Relaxed structures: Zn0.0625Cd0.9375Se/Zn0.25Mg0.75Se on Zn0.125Cd0.875Se(001)

Each layer is strained to the substrate's lattice, and an alloy is one quasirandom cell.

Bulk Zn0.25Mg0.75Se, strained in its (001) plane (12 Mg, 16 Se and 4 Zn atoms), relaxed in r2SCAN+rVV10:
32
Lattice="8.5659 0 0 0 8.5659 0 0 0 11.1615" pbc="T T T"
Zn 0.031 0.018 0.726
Mg 4.234 0.002 0.707
Mg 0.006 4.283 0.708
Mg 4.238 4.279 0.712
Se 6.479 0.008 2.026
Se 6.414 4.279 2.086
Se 2.071 8.564 2.146
Se 2.123 4.284 2.176
Zn 2.128 2.138 3.467
Mg 6.452 2.122 3.475
Zn 2.133 6.426 3.47
Mg 6.451 6.446 3.477
Se 0.073 2.143 4.842
Se 4.22 2.132 4.798
Se 4.215 6.414 4.824
Se 0.081 6.424 4.857
Mg 4.23 0.002 6.231
Mg 0.054 0.006 6.271
Mg 0.053 4.278 6.275
Mg 4.238 4.255 6.267
Se 6.418 8.563 7.61
Se 2.152 0.072 7.734
Se 6.433 4.28 7.656
Se 2.139 4.222 7.766
Zn 2.141 2.133 9.11
Mg 6.448 2.114 9.073
Mg 2.124 6.45 9.089
Mg 6.433 6.447 9.076
Se 4.23 2.139 10.439
Se 0.072 2.077 10.488
Se 4.276 6.425 10.475
Se 0.001 6.499 10.529

A superlattice of the two layers (22 Cd, 17 Mg, 48 Se and 9 Zn atoms), relaxed in r2SCAN:
96
Lattice="8.5659 0 0 0 8.5659 0 0 0 35.1304" pbc="T T T"
Cd 0.029 4.286 0.722
Cd 4.243 4.287 0.672
Zn 0.037 8.559 0.748
Cd 4.252 8.562 0.737
Se 6.534 8.561 2.134
Se 6.404 4.28 2.213
Se 2.036 8.559 2.204
Se 2.154 4.281 2.283
Cd 6.439 2.115 3.743
Cd 6.438 6.443 3.745
Cd 2.13 2.115 3.796
Cd 2.13 6.441 3.801
Se 4.299 2.129 5.321
Se 8.552 2.138 5.344
Se 4.299 6.424 5.324
Se 8.551 6.417 5.346
Cd 4.288 4.276 6.899
Cd 8.56 4.277 6.904
Cd 4.287 8.56 6.891
Cd 8.558 8.561 6.896
Se 2.14 8.56 8.442
Se 2.134 4.278 8.468
Se 6.431 4.278 8.478
Se 6.422 8.56 8.453
Cd 2.115 2.121 10.021
Cd 6.447 2.123 10.025
Cd 2.116 6.433 10.022
Cd 6.447 6.433 10.027
Se 4.281 2.151 11.542
Se 4.282 6.407 11.544
Se 8.564 2.028 11.628
Se 8.564 6.526 11.629
Zn 8.558 8.56 13.049
Cd 4.29 4.278 13.114
Cd 8.559 4.276 13.062
Cd 4.289 8.563 13.073
Se 2.02 -0.001 14.472
Se 6.545 8.565 14.495
Se 2.123 4.279 14.628
Se 6.444 4.28 14.651
Cd 2.101 2.085 16.109
Cd 6.472 2.085 16.141
Cd 2.098 6.476 16.103
Cd 6.474 6.477 16.137
Se 4.272 2.117 17.636
Se 4.271 6.448 17.625
Se 0.02 6.506 17.744
Se 0.019 2.073 17.75
Mg 4.262 4.288 19.024
Zn 0.028 0.007 19.119
Mg 0.023 4.293 19.082
Mg 4.264 8.561 19.07
Se 6.412 4.297 20.431
Se 6.476 8.558 20.417
Se 2.156 4.292 20.522
Se 2.092 8.561 20.508
Zn 2.137 2.142 21.823
Mg 6.439 2.143 21.812
Zn 2.137 6.427 21.851
Mg 6.44 6.429 21.853
Se 0.064 2.149 23.184
Se 4.226 2.141 23.165
Se 0.075 6.423 23.23
Se 4.217 6.43 23.211
Mg 0.046 0.023 24.629
Mg 4.24 0.023 24.62
Mg 0.042 4.265 24.638
Mg 4.239 4.265 24.629
Se 6.421 0.004 25.996
Se 6.426 4.283 26.018
Se 2.148 0.069 26.105
Se 2.137 4.225 26.123
Mg 6.424 2.132 27.445
Mg 6.425 6.439 27.448
Zn 2.14 2.139 27.481
Mg 2.14 6.441 27.47
Se 0.06 2.096 28.839
Se 4.222 2.16 28.829
Se 4.28 6.41 28.875
Se 0.001 6.484 28.885
Zn 0.028 0.023 30.214
Mg 4.246 0.013 30.242
Mg 0.027 4.28 30.245
Mg 4.241 4.275 30.31
Se 6.49 0.02 31.532
Se 2.059 0.007 31.642
Se 6.448 4.272 31.646
Se 2.098 4.286 31.764
Zn 2.085 2.102 33.017
Mg 6.469 2.107 33.016
Zn 2.084 6.474 33.013
Mg 6.469 6.466 32.983
Se 4.214 2.117 34.281
Se 4.22 6.451 34.268
Se 0.061 2.023 34.443
Se 0.054 6.541 34.43
